Relaxed structures from a DFT study of interstitial He at the inversion domain boundary of the type IDB* on (10-10) in AlN (P63mc)

They can include metastable forms and reference structures, such as a clean host or a free molecule. Learned potentials proposed many of the starting structures, and made any amorphous part.

A guest at one site (Al168HeN168), relaxed in r2SCAN:
337
Lattice="9.3213 0 0 0 9.9579 0 0 0 37.7299" pbc="T T T"
N 0.002 3.037 0.861
N 3.108 3.037 0.862
N 6.213 3.037 0.861
Al 0.001 4.937 0.862
Al 3.108 4.937 0.863
Al 6.214 4.937 0.862
N 0.001 8.016 0.861
N 3.108 8.016 0.862
N 6.214 8.016 0.861
Al 0.001 9.916 0.86
Al 3.107 9.916 0.862
Al 6.214 9.916 0.86
N 1.554 0.547 1.758
N 4.661 0.547 1.758
N 7.768 0.547 1.753
Al 1.555 2.447 1.759
Al 4.66 2.447 1.759
Al 7.768 2.447 1.753
N 1.554 5.526 1.76
N 4.661 5.526 1.76
N 7.768 5.526 1.756
Al 1.554 7.426 1.758
Al 4.661 7.426 1.758
Al 7.768 7.425 1.755
N 7.768 3.037 3.545
N 7.768 8.015 3.548
Al 7.768 9.916 3.546
N 1.555 3.035 3.554
N 4.66 3.035 3.554
Al 1.554 4.937 3.555
Al 4.661 4.937 3.555
Al 7.768 4.938 3.551
N 1.554 8.015 3.552
N 4.661 8.015 3.552
Al 1.553 9.917 3.553
Al 4.662 9.917 3.553
N 3.107 0.546 4.448
N 6.219 0.546 4.443
N 9.318 0.546 4.443
Al 6.218 2.443 4.438
Al 9.318 2.443 4.438
N 0 5.526 4.447
N 6.215 5.526 4.447
Al -0.001 7.422 4.44
Al 3.107 7.421 4.444
Al 6.216 7.422 4.44
Al 3.108 2.445 4.452
N 3.107 5.524 4.453
N 6.229 3.053 6.23
N 9.308 3.053 6.23
Al 6.218 4.942 6.249
Al 9.318 4.942 6.249
N 3.108 8.019 6.241
N 6.219 8.016 6.236
N 9.318 8.016 6.236
Al 3.107 9.906 6.244
Al 6.226 9.905 6.242
Al 9.311 9.905 6.242
N 3.108 3.04 6.252
Al 3.108 4.931 6.256
N 1.523 0.527 7.105
N 4.692 0.527 7.105
N 7.768 0.54 7.118
Al 1.517 2.471 7.105
Al 4.698 2.471 7.105
Al 7.768 2.461 7.112
N 1.552 5.517 7.119
N 4.663 5.517 7.119
N 7.768 5.519 7.121
Al 1.551 7.441 7.111
Al 4.664 7.441 7.111
Al 7.768 7.436 7.11
He 3.107 1.551 8.056
Al 1.517 0.63 9.006
Al 4.698 0.63 9.006
Al 7.768 0.641 8.999
N 1.523 2.575 9.006
N 4.692 2.575 9.006
N 7.768 2.562 8.994
Al 1.551 5.619 9
Al 4.664 5.619 9
Al 7.768 5.624 9.001
N 1.552 7.542 8.992
N 4.663 7.542 8.992
N 7.768 7.541 8.991
N 6.228 0.049 9.881
N 9.308 0.049 9.881
N 3.107 0.062 9.86
Al 3.107 3.154 9.867
Al 6.226 3.155 9.869
Al 9.311 3.155 9.869
N 3.107 5.04 9.87
N 6.219 5.044 9.875
N 9.317 5.044 9.875
Al 3.107 8.128 9.856
Al 6.218 8.117 9.862
Al 9.318 8.117 9.862
Al 3.107 0.657 11.66
Al 6.218 0.658 11.673
Al 9.318 0.658 11.673
N 3.107 2.556 11.663
N 6.219 2.556 11.668
N 9.318 2.556 11.668
Al -0.001 5.638 11.671
Al 3.107 5.639 11.667
Al 6.216 5.638 11.671
N -0.001 7.534 11.664
N 3.107 7.536 11.659
N 6.215 7.534 11.664
N 1.555 0.066 12.557
N 4.66 0.066 12.557
N 7.768 0.064 12.566
Al 1.553 3.143 12.558
Al 4.662 3.143 12.558
Al 7.768 3.144 12.565
N 1.554 5.045 12.559
N 4.66 5.045 12.559
N 7.768 5.045 12.563
Al 1.554 8.123 12.556
Al 4.66 8.123 12.556
Al 7.768 8.122 12.56
Al 1.555 0.655 14.353
Al 4.66 0.655 14.353
Al 7.768 0.655 14.358
N 1.554 2.555 14.353
N 4.661 2.555 14.353
N 7.768 2.555 14.358
Al 1.554 5.634 14.353
Al 4.661 5.634 14.353
Al 7.768 5.634 14.357
N 1.554 7.534 14.352
N 4.661 7.534 14.352
N 7.768 7.534 14.355
N 3.107 0.065 15.249
Al 3.107 3.144 15.249
N 3.107 5.044 15.249
Al 0.001 8.123 15.249
Al 3.107 8.123 15.248
Al 6.214 8.123 15.249
N 0.002 0.065 15.25
N 6.213 0.065 15.25
Al 0.001 3.144 15.251
Al 6.214 3.144 15.251
N 0.001 5.044 15.25
N 6.214 5.044 15.25
Al 0.001 0.654 17.044
Al 3.107 0.654 17.043
Al 6.214 0.654 17.044
N 0.001 2.554 17.044
N 3.107 2.554 17.043
N 6.214 2.554 17.044
Al 0.001 5.633 17.044
Al 3.107 5.633 17.043
Al 6.214 5.633 17.044
N 0.001 7.533 17.043
N 3.107 7.533 17.042
N 6.214 7.533 17.043
N 1.554 0.064 17.94
N 4.661 0.064 17.94
N 7.768 0.064 17.939
Al 1.554 3.143 17.94
Al 4.661 3.143 17.94
Al 7.768 3.143 17.94
N 1.554 5.043 17.94
N 4.661 5.043 17.94
N 7.768 5.043 17.94
Al 1.554 8.122 17.939
Al 4.661 8.122 17.939
Al 7.768 8.122 17.939
Al 1.554 0.653 19.733
Al 4.661 0.653 19.733
Al 7.768 0.653 19.733
N 1.554 2.553 19.733
N 4.661 2.553 19.733
N 7.768 2.553 19.733
Al 1.554 5.632 19.734
Al 4.661 5.632 19.734
Al 7.768 5.632 19.733
N 1.554 7.532 19.733
N 4.661 7.532 19.733
N 7.768 7.532 19.733
N 0 0.064 20.629
N 3.107 0.064 20.63
N 6.215 0.064 20.629
Al 0 3.143 20.629
Al 3.107 3.143 20.629
Al 6.215 3.143 20.629
N 0 5.043 20.629
N 3.107 5.043 20.63
N 6.215 5.043 20.629
Al 0 8.122 20.628
Al 3.107 8.122 20.629
Al 6.215 8.122 20.628
Al 0 0.651 22.424
Al 3.107 0.651 22.425
Al 6.215 0.651 22.424
N 0 2.552 22.423
N 3.107 2.552 22.423
N 6.215 2.552 22.423
Al 0 5.63 22.424
Al 3.107 5.63 22.425
Al 6.215 5.63 22.424
N 0 7.531 22.423
N 3.107 7.531 22.423
N 6.215 7.531 22.423
N 1.554 0.063 23.319
N 4.661 0.063 23.319
N 7.768 0.063 23.319
Al 1.554 3.145 23.314
Al 4.661 3.145 23.314
Al 7.768 3.145 23.314
N 1.554 5.042 23.319
N 4.661 5.042 23.319
N 7.768 5.042 23.319
Al 1.554 8.124 23.314
Al 4.661 8.124 23.314
Al 7.768 8.124 23.314
Al 1.554 0.654 25.12
Al 4.661 0.654 25.12
Al 7.768 0.654 25.12
N 1.554 2.544 25.109
N 4.661 2.544 25.109
N 7.768 2.544 25.109
Al 1.554 5.633 25.12
Al 4.661 5.633 25.12
Al 7.768 5.633 25.12
N 1.554 7.523 25.109
N 4.661 7.523 25.109
N 7.768 7.523 25.109
N 0 0.071 25.983
N 3.107 0.071 25.983
N 6.215 0.071 25.983
Al 0 3.13 25.978
Al 3.107 3.13 25.978
Al 6.215 3.13 25.978
N 0 5.05 25.983
N 3.107 5.05 25.983
N 6.215 5.05 25.983
Al 0 8.109 25.978
Al 3.107 8.109 25.978
Al 6.215 8.109 25.978
N 0 3.031 27.858
N 3.107 3.031 27.858
N 6.215 3.031 27.858
Al 0 4.951 27.863
Al 3.107 4.951 27.863
Al 6.215 4.951 27.863
N 0 8.009 27.858
N 3.107 8.009 27.858
N 6.215 8.009 27.858
Al 0 9.93 27.863
Al 3.107 9.93 27.863
Al 6.215 9.93 27.863
N 1.554 0.557 28.732
N 4.661 0.557 28.732
N 7.768 0.557 28.732
Al 1.554 2.447 28.721
Al 4.661 2.447 28.721
Al 7.768 2.447 28.721
N 1.554 5.536 28.732
N 4.661 5.536 28.732
N 7.768 5.536 28.732
Al 1.554 7.426 28.721
Al 4.661 7.426 28.721
Al 7.768 7.426 28.721
N 1.554 3.039 30.522
N 4.661 3.039 30.522
N 7.768 3.039 30.522
Al 1.554 4.936 30.527
Al 4.661 4.936 30.527
Al 7.768 4.936 30.527
N 1.554 8.018 30.522
N 4.661 8.018 30.522
N 7.768 8.018 30.522
Al 1.554 9.915 30.527
Al 4.661 9.915 30.527
Al 7.768 9.915 30.527
N 0 0.549 31.418
N 3.107 0.549 31.418
N 6.215 0.549 31.418
Al 0 2.451 31.417
Al 3.107 2.45 31.416
Al 6.215 2.451 31.417
N 0 5.528 31.418
N 3.107 5.528 31.418
N 6.215 5.528 31.418
Al 0 7.429 31.417
Al 3.107 7.429 31.416
Al 6.215 7.429 31.417
N 0 3.038 33.212
N 3.107 3.038 33.211
N 6.215 3.038 33.212
Al 0 4.938 33.213
Al 3.107 4.938 33.212
Al 6.215 4.938 33.213
N 0 8.017 33.212
N 3.107 8.017 33.211
N 6.215 8.017 33.212
Al 0 9.917 33.212
Al 3.107 9.917 33.212
Al 6.215 9.917 33.212
N 1.554 0.549 34.108
N 4.661 0.549 34.108
N 7.768 0.549 34.108
Al 1.554 2.449 34.108
Al 4.661 2.449 34.108
Al 7.768 2.449 34.108
N 1.554 5.528 34.108
N 4.661 5.528 34.108
N 7.768 5.527 34.108
Al 1.554 7.428 34.107
Al 4.661 7.428 34.107
Al 7.768 7.428 34.108
N 1.554 3.038 35.901
N 4.661 3.038 35.901
N 7.768 3.037 35.902
Al 1.554 4.937 35.902
Al 4.661 4.937 35.902
Al 7.768 4.937 35.902
N 1.554 8.016 35.901
N 4.661 8.016 35.901
N 7.768 8.016 35.902
Al 1.554 9.916 35.901
Al 4.661 9.916 35.901
Al 7.768 9.916 35.901
N 0.001 0.548 36.797
N 3.107 0.548 36.798
N 6.214 0.548 36.797
Al 0.001 2.448 36.797
Al 3.107 2.448 36.798
Al 6.214 2.448 36.797
N 0.001 5.527 36.798
N 3.107 5.527 36.799
N 6.214 5.527 36.798
Al 0.001 7.427 36.797
Al 3.108 7.427 36.798
Al 6.214 7.427 36.797

A guest at one site (Al168HeN168), relaxed in r2SCAN:
337
Lattice="9.3213 0 0 0 9.9579 0 0 0 37.7299" pbc="T T T"
N 0 3.041 0.864
N 3.107 3.041 0.864
N 6.215 3.041 0.864
Al 0 4.941 0.865
Al 3.107 4.941 0.865
Al 6.215 4.941 0.865
N 0 8.02 0.864
N 3.107 8.02 0.864
N 6.215 8.02 0.864
Al 0 9.92 0.865
Al 3.107 9.92 0.865
Al 6.215 9.92 0.865
N 1.554 0.551 1.76
N 4.661 0.551 1.76
N 7.768 0.551 1.76
Al 1.554 2.451 1.76
Al 4.661 2.451 1.76
Al 7.768 2.451 1.76
N 1.554 5.53 1.76
N 4.661 5.53 1.76
N 7.768 5.53 1.761
Al 1.554 7.43 1.76
Al 4.661 7.43 1.76
Al 7.768 7.43 1.76
N 1.554 3.041 3.554
N 4.661 3.041 3.554
N 7.768 3.041 3.554
Al 1.554 4.942 3.555
Al 4.661 4.942 3.555
Al 7.768 4.942 3.555
N 1.554 8.02 3.554
N 4.661 8.02 3.554
N 7.768 8.02 3.554
Al 1.554 9.921 3.555
Al 4.661 9.921 3.555
Al 7.768 9.921 3.555
N 0 0.551 4.45
N 3.107 0.551 4.45
N 6.214 0.551 4.45
Al 0 2.448 4.444
Al 3.107 2.448 4.444
Al 6.214 2.448 4.444
N 0 5.53 4.45
N 6.214 5.53 4.45
Al 0 7.427 4.445
Al 3.107 7.427 4.445
Al 6.214 7.427 4.445
N 3.107 5.53 4.45
N 0 3.048 6.24
N 3.107 3.048 6.24
N 6.214 3.048 6.24
N 0 8.027 6.24
N 3.107 8.027 6.24
N 6.214 8.027 6.24
Al 0 9.917 6.25
Al 6.214 9.917 6.25
Al 0 4.938 6.25
Al 3.107 4.938 6.25
Al 6.214 4.938 6.25
Al 3.107 9.917 6.25
N 1.554 0.542 7.113
N 4.661 0.542 7.113
N 7.768 0.542 7.113
Al 1.554 2.462 7.108
Al 4.661 2.462 7.108
Al 7.768 2.462 7.108
N 1.554 5.521 7.114
N 4.661 5.521 7.114
N 7.768 5.521 7.114
Al 1.554 7.441 7.109
Al 4.661 7.441 7.109
Al 7.768 7.441 7.108
Al 1.554 0.641 8.993
Al 4.661 0.641 8.993
Al 7.768 0.641 8.993
N 1.554 2.561 8.988
N 4.661 2.561 8.988
N 7.768 2.561 8.987
Al 1.554 5.62 8.994
Al 4.661 5.62 8.994
Al 7.768 5.62 8.994
N 1.554 7.54 8.989
N 4.661 7.54 8.989
N 7.768 7.54 8.988
N 0 0.055 9.861
N 3.107 0.055 9.861
N 6.215 0.055 9.861
Al 0 3.144 9.851
Al 3.107 3.144 9.851
Al 6.215 3.144 9.851
N 0 5.034 9.862
N 3.107 5.034 9.862
N 6.215 5.034 9.862
Al 0 8.123 9.852
Al 3.107 8.123 9.852
Al 6.215 8.123 9.852
Al -0.001 0.655 11.656
Al 3.107 0.655 11.657
Al 6.215 0.655 11.656
N 0 2.552 11.651
N 3.107 2.552 11.652
N 6.215 2.552 11.651
Al 0 5.634 11.658
Al 3.107 5.634 11.658
Al 6.215 5.634 11.658
N 0 7.531 11.652
N 3.107 7.531 11.653
N 6.215 7.531 11.652
N 1.553 0.062 12.546
N 4.662 0.062 12.546
N 7.768 0.062 12.548
Al 1.553 3.14 12.545
Al 4.662 3.14 12.545
Al 7.768 3.14 12.547
N 1.553 5.041 12.549
N 4.661 5.041 12.549
N 7.768 5.041 12.55
Al 1.553 8.119 12.547
Al 4.662 8.119 12.547
Al 7.768 8.119 12.548
Al 1.55 0.653 14.338
Al 4.664 0.653 14.338
Al 7.768 0.652 14.343
N 1.553 2.552 14.34
N 4.662 2.552 14.34
N 7.768 2.552 14.342
Al 1.552 5.632 14.343
Al 4.663 5.632 14.343
Al 7.768 5.631 14.345
N 1.551 7.53 14.342
N 4.663 7.53 14.342
N 7.768 7.531 14.343
N 0 0.063 15.239
N 3.107 0.054 15.222
N 6.215 0.063 15.239
Al 0 3.14 15.239
Al 3.107 3.149 15.232
Al 6.215 3.14 15.239
N 0 5.041 15.242
N 3.107 5.048 15.237
N 6.215 5.041 15.242
Al -0.001 8.12 15.241
Al 3.107 8.112 15.236
Al 6.215 8.12 15.241
Al -0.001 0.65 17.036
Al 3.107 0.635 17.001
Al 6.216 0.65 17.036
N 3.107 2.561 17.013
N 6.218 2.552 17.034
N 9.318 2.552 17.034
Al 3.107 5.633 17.035
Al 6.217 5.632 17.036
Al 9.319 5.632 17.036
N 3.107 7.533 17.034
N 6.217 7.529 17.034
N 9.319 7.529 17.034
N 1.544 0.054 17.93
N 4.671 0.054 17.93
N 7.768 0.064 17.937
Al 7.768 3.14 17.936
Al 1.544 3.152 17.929
Al 4.671 3.152 17.929
N 1.553 5.048 17.935
N 4.662 5.048 17.935
N 7.768 5.04 17.937
Al 1.55 8.119 17.933
Al 4.665 8.119 17.933
Al 7.768 8.121 17.934
He 3.107 1.426 18.832
Al 1.524 0.635 19.749
Al 4.691 0.635 19.749
Al 7.768 0.653 19.732
N 1.535 2.562 19.742
N 4.68 2.562 19.742
N 7.768 2.553 19.733
Al 1.552 5.633 19.732
Al 4.663 5.633 19.732
Al 7.768 5.632 19.73
N 1.553 7.533 19.731
N 4.662 7.533 19.731
N 7.768 7.53 19.728
N 3.107 0.055 20.641
N 6.228 0.054 20.641
N 9.308 0.054 20.641
Al 3.107 3.153 20.64
Al 6.22 3.15 20.634
Al 9.316 3.15 20.634
N 3.107 5.048 20.631
N 6.217 5.049 20.632
N 9.319 5.049 20.632
Al 3.107 8.119 20.632
Al 6.218 8.113 20.631
Al 9.318 8.113 20.631
Al 3.107 0.649 22.428
Al 6.218 0.651 22.433
Al 9.319 0.651 22.433
N 3.107 2.552 22.429
N 6.217 2.553 22.428
N 9.319 2.553 22.428
Al -0.001 5.631 22.429
Al 3.107 5.631 22.429
Al 6.215 5.631 22.429
N 0 7.531 22.427
N 3.107 7.529 22.428
N 6.215 7.531 22.427
N 1.553 0.063 23.324
N 4.662 0.063 23.324
N 7.768 0.062 23.329
Al 1.553 3.144 23.318
Al 4.662 3.144 23.318
Al 7.768 3.145 23.321
N 1.553 5.041 23.322
N 4.662 5.041 23.322
N 7.768 5.042 23.324
Al 1.554 8.123 23.317
Al 4.661 8.123 23.317
Al 7.768 8.123 23.319
Al 1.554 0.655 25.125
Al 4.661 0.655 25.125
Al 7.768 0.655 25.127
N 1.554 2.545 25.114
N 4.661 2.545 25.114
N 7.768 2.545 25.116
Al 1.554 5.634 25.123
Al 4.661 5.634 25.123
Al 7.768 5.634 25.125
N 1.554 7.524 25.113
N 4.661 7.524 25.113
N 7.768 7.524 25.115
N 0.001 0.072 25.989
N 3.107 0.072 25.988
N 6.214 0.072 25.989
Al 0.001 3.13 25.983
Al 3.107 3.13 25.982
Al 6.214 3.13 25.983
N 0.001 5.051 25.988
N 3.107 5.051 25.987
N 6.214 5.051 25.988
Al 0.001 8.109 25.982
Al 3.107 8.109 25.982
Al 6.214 8.109 25.982
N 0 3.032 27.863
N 3.107 3.032 27.862
N 6.214 3.032 27.863
Al 0 4.952 27.868
Al 3.107 4.952 27.867
Al 6.214 4.952 27.868
N 0 8.01 27.862
N 3.107 8.01 27.862
N 6.214 8.01 27.862
Al 0 9.931 27.869
Al 3.107 9.931 27.868
Al 6.214 9.931 27.869
N 1.554 0.558 28.736
N 4.661 0.558 28.736
N 7.768 0.558 28.736
Al 1.554 2.448 28.726
Al 4.661 2.448 28.726
Al 7.768 2.448 28.726
N 1.554 5.537 28.736
N 4.661 5.537 28.736
N 7.768 5.537 28.736
Al 1.554 7.427 28.726
Al 4.661 7.427 28.726
Al 7.768 7.427 28.726
N 1.554 3.04 30.526
N 4.661 3.04 30.526
N 7.768 3.04 30.526
Al 1.554 4.938 30.531
Al 4.661 4.938 30.531
Al 7.768 4.938 30.531
N 1.554 8.019 30.526
N 4.661 8.019 30.526
N 7.768 8.019 30.526
Al 1.554 9.917 30.532
Al 4.661 9.917 30.532
Al 7.768 9.917 30.532
N 0 0.551 31.422
N 3.107 0.551 31.422
N 6.214 0.551 31.422
Al 0 2.452 31.421
Al 3.107 2.452 31.421
Al 6.214 2.452 31.421
N 0 5.53 31.422
N 3.107 5.53 31.422
N 6.214 5.53 31.422
Al 0 7.431 31.421
Al 3.107 7.431 31.421
Al 6.214 7.431 31.421
N 0 3.041 33.215
N 3.107 3.041 33.216
N 6.214 3.041 33.215
Al 0 4.94 33.216
Al 3.107 4.94 33.216
Al 6.214 4.94 33.216
N 0 8.019 33.215
N 3.107 8.019 33.216
N 6.214 8.019 33.215
Al 0 9.919 33.216
Al 3.107 9.919 33.216
Al 6.214 9.919 33.216
N 1.554 0.551 34.112
N 4.661 0.551 34.112
N 7.768 0.551 34.112
Al 1.554 2.451 34.111
Al 4.661 2.451 34.111
Al 7.768 2.451 34.111
N 1.554 5.53 34.112
N 4.661 5.53 34.112
N 7.768 5.53 34.111
Al 1.554 7.43 34.111
Al 4.661 7.43 34.111
Al 7.768 7.43 34.111
N 1.554 3.041 35.905
N 4.661 3.041 35.905
N 7.768 3.041 35.905
Al 1.554 4.94 35.905
Al 4.661 4.94 35.905
Al 7.768 4.94 35.905
N 1.554 8.019 35.905
N 4.661 8.019 35.905
N 7.768 8.019 35.905
Al 1.554 9.919 35.905
Al 4.661 9.919 35.905
Al 7.768 9.919 35.905
N 0 0.551 36.801
N 3.107 0.551 36.801
N 6.215 0.551 36.801
Al 0 2.451 36.801
Al 3.107 2.451 36.801
Al 6.215 2.451 36.801
N 0 5.53 36.801
N 3.107 5.53 36.801
N 6.215 5.53 36.801
Al 0 7.43 36.801
Al 3.107 7.43 36.801
Al 6.215 7.43 36.801

A guest at one site (Al168HeN168), relaxed in r2SCAN:
337
Lattice="9.3213 0 0 0 9.9579 0 0 0 37.7299" pbc="T T T"
N 3.125 3.03 0.88
N 6.213 3.039 0.871
N 9.302 3.03 0.88
Al 6.213 4.938 0.871
Al 3.136 4.957 0.888
Al 9.291 4.957 0.888
N 3.108 8.017 0.87
N 6.213 8.019 0.867
N 9.319 8.017 0.87
Al 3.108 9.917 0.871
Al 6.213 9.917 0.869
Al 9.319 9.917 0.871
N 1.553 0.544 1.769
N 4.663 0.543 1.771
N 7.764 0.543 1.771
Al 1.553 2.439 1.778
Al 4.666 2.441 1.772
Al 7.761 2.441 1.772
N 1.553 5.537 1.78
N 4.673 5.537 1.779
N 7.754 5.537 1.779
Al 1.553 7.43 1.771
Al 4.663 7.436 1.77
Al 7.764 7.436 1.77
N 1.553 3.039 3.567
N 4.662 3.039 3.566
N 7.765 3.039 3.566
Al 1.553 4.943 3.567
Al 4.663 4.94 3.572
Al 7.764 4.94 3.572
N 1.553 8.021 3.566
N 4.661 8.019 3.566
N 7.766 8.019 3.566
Al 1.553 9.919 3.567
Al 4.661 9.919 3.567
Al 7.766 9.919 3.567
N 6.213 0.55 4.463
N 3.107 0.55 4.461
N 9.32 0.55 4.461
Al 3.107 2.448 4.457
Al 6.213 2.446 4.459
Al 9.319 2.448 4.457
N 3.108 5.528 4.463
N 6.213 5.529 4.467
N 9.319 5.528 4.463
Al -0.001 7.426 4.456
Al 3.106 7.426 4.456
Al 6.213 7.426 4.458
N 3.107 3.047 6.253
N 6.213 3.047 6.254
N 9.32 3.047 6.253
Al 3.106 4.937 6.263
Al 6.213 4.937 6.266
Al 9.32 4.937 6.263
N 3.107 8.026 6.252
N 6.213 8.026 6.253
N 9.32 8.026 6.252
Al -0.001 9.916 6.262
Al 3.106 9.916 6.262
Al 6.213 9.916 6.263
N 1.553 0.541 7.125
N 4.66 0.541 7.126
N 7.767 0.541 7.126
Al 1.553 2.461 7.12
Al 4.66 2.461 7.121
Al 7.767 2.461 7.121
N 1.553 5.52 7.126
N 4.659 5.52 7.127
N 7.767 5.52 7.127
Al 1.553 7.441 7.12
Al 4.66 7.44 7.121
Al 7.767 7.44 7.121
Al 1.553 0.64 9.005
Al 4.66 0.64 9.006
Al 7.767 0.64 9.006
N 1.553 2.56 9
N 4.66 2.56 9.001
N 7.767 2.56 9.001
Al 1.553 5.619 9.006
Al 4.66 5.619 9.007
Al 7.767 5.619 9.007
N 1.553 7.539 9
N 4.66 7.539 9.001
N 7.767 7.539 9.001
N -0.001 0.054 9.874
N 3.106 0.054 9.874
N 6.213 0.054 9.874
Al -0.001 3.143 9.864
Al 3.106 3.143 9.864
Al 6.213 3.143 9.864
N -0.001 5.033 9.874
N 3.106 5.033 9.874
N 6.213 5.033 9.874
Al -0.001 8.122 9.864
Al 3.106 8.122 9.864
Al 6.213 8.122 9.864
Al -0.001 0.654 11.669
Al 3.106 0.654 11.669
Al 6.213 0.654 11.67
N -0.001 2.551 11.664
N 3.106 2.551 11.664
N 6.213 2.551 11.664
Al -0.001 5.633 11.67
Al 3.106 5.633 11.67
Al 6.213 5.633 11.67
N -0.001 7.53 11.664
N 3.106 7.53 11.664
N 6.213 7.53 11.664
N 1.553 0.062 12.56
N 4.66 0.062 12.56
N 7.767 0.062 12.56
Al 1.553 3.14 12.559
Al 4.66 3.14 12.559
Al 7.767 3.139 12.559
N 1.553 5.041 12.56
N 4.66 5.041 12.56
N 7.767 5.041 12.56
Al 1.553 8.118 12.559
Al 4.66 8.118 12.559
Al 7.767 8.118 12.559
Al 1.553 0.652 14.354
Al 4.66 0.652 14.354
Al 7.767 0.652 14.354
N 1.553 2.551 14.354
N 4.66 2.551 14.354
N 7.767 2.551 14.354
Al 1.553 5.631 14.354
Al 4.66 5.631 14.354
Al 7.767 5.631 14.354
N 1.553 7.53 14.354
N 4.66 7.53 14.354
N 7.767 7.53 14.354
N -0.001 0.062 15.25
N 3.106 0.062 15.25
N 6.213 0.062 15.25
Al -0.001 3.141 15.249
Al 3.106 3.141 15.249
Al 6.213 3.141 15.249
N -0.001 5.041 15.25
N 3.106 5.041 15.25
N 6.213 5.041 15.25
Al -0.001 8.12 15.249
Al 3.106 8.12 15.249
Al 6.213 8.12 15.249
Al -0.001 0.651 17.043
Al 3.106 0.652 17.043
Al 6.213 0.652 17.043
N -0.001 2.551 17.043
N 3.106 2.551 17.043
N 6.213 2.551 17.043
Al -0.001 5.63 17.043
Al 3.106 5.63 17.043
Al 6.213 5.63 17.043
N -0.001 7.53 17.043
N 3.106 7.53 17.043
N 6.213 7.53 17.043
N 1.553 0.062 17.939
N 4.66 0.062 17.939
N 7.767 0.062 17.939
Al 1.553 3.141 17.939
Al 4.66 3.141 17.939
Al 7.767 3.141 17.939
N 1.553 5.041 17.939
N 4.66 5.041 17.939
N 7.767 5.041 17.939
Al 1.553 8.12 17.939
Al 4.66 8.12 17.939
Al 7.767 8.12 17.939
Al 1.553 0.651 19.733
Al 4.66 0.651 19.733
Al 7.767 0.651 19.733
N 1.553 2.551 19.732
N 4.66 2.551 19.732
N 7.767 2.551 19.732
Al 1.553 5.63 19.732
Al 4.66 5.63 19.732
Al 7.767 5.63 19.732
N 1.553 7.53 19.732
N 4.66 7.53 19.732
N 7.767 7.53 19.732
N -0.001 0.062 20.628
N 3.106 0.062 20.628
N 6.213 0.062 20.628
Al -0.001 3.141 20.628
Al 3.106 3.141 20.628
Al 6.213 3.141 20.628
N -0.001 5.041 20.628
N 3.106 5.041 20.628
N 6.213 5.041 20.628
Al -0.001 8.12 20.628
Al 3.106 8.12 20.628
Al 6.213 8.12 20.628
Al -0.001 0.65 22.423
Al 3.106 0.65 22.423
Al 6.213 0.65 22.423
N -0.001 2.551 22.422
N 3.106 2.551 22.422
N 6.213 2.551 22.422
Al -0.001 5.629 22.423
Al 3.106 5.629 22.423
Al 6.213 5.629 22.423
N -0.001 7.53 22.422
N 3.106 7.53 22.422
N 6.213 7.53 22.422
N 1.553 0.062 23.318
N 4.66 0.062 23.318
N 7.767 0.062 23.318
Al 1.553 3.144 23.312
Al 4.66 3.144 23.312
Al 7.767 3.144 23.312
N 1.553 5.041 23.318
N 4.66 5.041 23.318
N 7.767 5.041 23.318
Al 1.553 8.123 23.313
Al 4.66 8.123 23.312
Al 7.767 8.123 23.312
Al 1.553 0.654 25.118
Al 4.66 0.654 25.118
Al 7.767 0.654 25.118
N 1.553 2.544 25.108
N 4.66 2.544 25.108
N 7.767 2.544 25.108
Al 1.553 5.633 25.118
Al 4.66 5.633 25.118
Al 7.767 5.633 25.118
N 1.553 7.523 25.108
N 4.66 7.523 25.108
N 7.767 7.523 25.108
N -0.001 0.071 25.982
N 3.106 0.071 25.982
N 6.213 0.071 25.982
Al -0.001 3.129 25.976
Al 3.106 3.129 25.976
Al 6.213 3.129 25.976
N -0.001 5.05 25.981
N 3.106 5.05 25.981
N 6.213 5.05 25.981
Al -0.001 8.108 25.976
Al 3.106 8.108 25.976
Al 6.213 8.108 25.976
N -0.001 3.031 27.856
N 3.106 3.031 27.856
N 6.213 3.031 27.855
Al -0.001 4.951 27.861
Al 3.106 4.951 27.861
Al 6.213 4.951 27.861
N -0.001 8.01 27.857
N 3.106 8.01 27.857
N 6.213 8.01 27.856
Al -0.001 9.93 27.862
Al 3.106 9.93 27.862
Al 6.213 9.93 27.862
N 1.553 0.558 28.73
N 4.66 0.558 28.73
N 7.767 0.558 28.73
Al 1.553 2.448 28.72
Al 4.66 2.447 28.719
Al 7.767 2.447 28.719
N 1.553 5.537 28.729
N 4.66 5.537 28.729
N 7.767 5.537 28.729
Al 1.553 7.427 28.72
Al 4.66 7.427 28.72
Al 7.767 7.427 28.72
N 1.553 3.04 30.52
N 4.661 3.04 30.519
N 7.766 3.04 30.519
Al 1.553 4.937 30.525
Al 4.661 4.937 30.524
Al 7.766 4.937 30.524
N 1.553 8.018 30.521
N 4.66 8.019 30.52
N 7.766 8.019 30.52
Al 1.553 9.916 30.527
Al 4.66 9.916 30.526
Al 7.767 9.916 30.526
N 3.107 0.55 31.417
N 6.213 0.55 31.418
N 9.32 0.55 31.417
Al 3.107 2.451 31.414
Al 6.213 2.452 31.415
Al 9.32 2.451 31.414
N 3.108 5.53 31.414
N 6.213 5.529 31.417
N 9.319 5.53 31.414
Al 3.107 7.431 31.415
Al 6.213 7.431 31.416
Al 9.32 7.431 31.415
N 3.108 3.039 33.208
N 6.213 3.04 33.21
N 9.319 3.039 33.208
Al 3.11 4.939 33.206
Al 6.213 4.939 33.211
Al 9.317 4.939 33.206
N 3.109 8.019 33.21
N 6.213 8.019 33.211
N 9.318 8.019 33.21
Al 3.108 9.918 33.211
Al 6.213 9.919 33.213
Al 9.319 9.918 33.211
N 1.553 0.543 34.106
N 4.66 0.551 34.11
N 7.767 0.551 34.11
Al 1.553 2.443 34.1
Al 4.661 2.451 34.108
Al 7.766 2.451 34.108
N 1.553 5.537 34.09
N 4.66 5.529 34.108
N 7.766 5.529 34.108
Al 1.553 7.437 34.104
Al 4.661 7.429 34.109
Al 7.766 7.429 34.109
N 1.553 3.03 35.882
N 4.663 3.039 35.902
N 7.764 3.039 35.902
Al 4.661 4.942 35.904
Al 7.766 4.942 35.904
Al 1.553 4.957 35.869
N 1.553 8.016 35.903
N 4.663 8.021 35.903
N 7.764 8.021 35.903
Al 1.553 9.917 35.903
Al 4.663 9.918 35.904
Al 7.764 9.918 35.904
N 3.107 0.544 36.803
N 9.319 0.544 36.803
N 6.213 0.551 36.805
Al 3.116 2.439 36.797
Al 9.311 2.439 36.797
Al 6.213 2.451 36.805
N 3.116 5.537 36.798
N 6.213 5.528 36.806
N 9.311 5.537 36.798
Al 3.11 7.431 36.801
Al 6.213 7.429 36.803
Al 9.317 7.431 36.801
He 1.553 4.166 37.7
